Relaxed surfaces of GaMn2SnNi4 (P4/mmm)

Miller indices refer to the conventional cell with roughly a = 4.1 Å, c = 6.0 Å. A slab's termination, or an adsorbate's site, needn't be the most stable one. Unless it was free, the lattice is the bulk crystal's, which may come from another functional.

A (113) slab (7 Ga, 14 Mn, 28 Ni and 7 Sn atoms, net moment 67.5 μB), relaxed in r2SCAN with the first 20 atoms held:
56
Lattice="5.6412 0 0 2.8206 10.6347 0 0 0 25.7248" pbc="T T F"
Ni 4.231 8.017 11.072
Ni 7.052 8.017 11.072
Ga 2.821 10.048 11.411
Mn 5.641 10.048 11.411
Ni 1.41 1.444 11.751
Ni 4.231 1.444 11.751
Mn 2.821 3.608 12.265
Sn 5.641 3.608 12.265
Ni 4.231 5.772 12.78
Ni 7.052 5.772 12.78
Mn 2.821 7.803 13.12
Ga 5.641 7.803 13.12
Ni 4.231 9.835 13.459
Ni 7.052 9.835 13.459
Sn 2.821 1.364 13.974
Mn 5.641 1.364 13.974
Ni 1.41 3.528 14.488
Ni 4.231 3.528 14.488
Ga 2.821 5.559 14.828
Mn 5.641 5.559 14.828
Sn 5.641 0.013 7.013
Mn 2.821 0.104 7.255
Ni 1.389 2.05 7.82
Ni 4.252 2.05 7.82
Mn 2.82 4.09 7.919
Ga 5.641 4.038 7.972
Ni 4.322 6.004 8.535
Ni 6.96 6.004 8.534
Mn 2.821 8.178 8.738
Sn 5.641 8.179 8.697
Ni 4.209 10.259 9.349
Ni 7.073 10.259 9.349
Ga 2.821 1.673 9.739
Mn 5.641 1.668 9.748
Ni 1.416 3.709 10.042
Ni 4.225 3.709 10.042
Sn 2.821 5.876 10.573
Mn 5.641 5.893 10.632
Ni 4.26 7.586 15.22
Ni 7.023 7.586 15.22
Mn 5.641 9.699 15.617
Sn 2.821 9.712 15.668
Ni 1.405 1.237 16.185
Ni 4.237 1.237 16.185
Mn 2.821 3.277 16.496
Ga 5.641 3.299 16.505
Ni 1.427 5.284 16.843
Ni 4.214 5.285 16.843
Mn 2.821 7.348 17.408
Sn 5.641 7.282 17.653
Ni 4.344 9.527 17.693
Ni 6.938 9.527 17.692
Ga 2.821 0.891 18.283
Mn 5.641 0.85 18.282
Ni 1.433 2.879 18.365
Ni 4.208 2.879 18.365

A (001) slab (2 Ga, 4 Mn, 8 Ni and 2 Sn atoms, net moment 19.3 μB), relaxed in r2SCAN with the first 8 atoms held:
16
Lattice="3.9889 0 0 0 3.9889 0 0 0 25.4428" pbc="T T F"
Ni 1.994 0 10.141
Ni 0 1.994 10.141
Mn 0 0 11.861
Sn 1.994 1.994 11.861
Ni 1.994 0 13.582
Ni 0 1.994 13.582
Ga 0 0 15.082
Mn 1.994 1.994 15.082
Ni 1.994 0 7.226
Ni 0 1.994 7.226
Ga 0 0 8.603
Mn 1.994 1.994 8.603
Ni 1.994 0 16.595
Ni 0 1.994 16.595
Mn 0 0 18.176
Sn 1.994 1.994 18.391
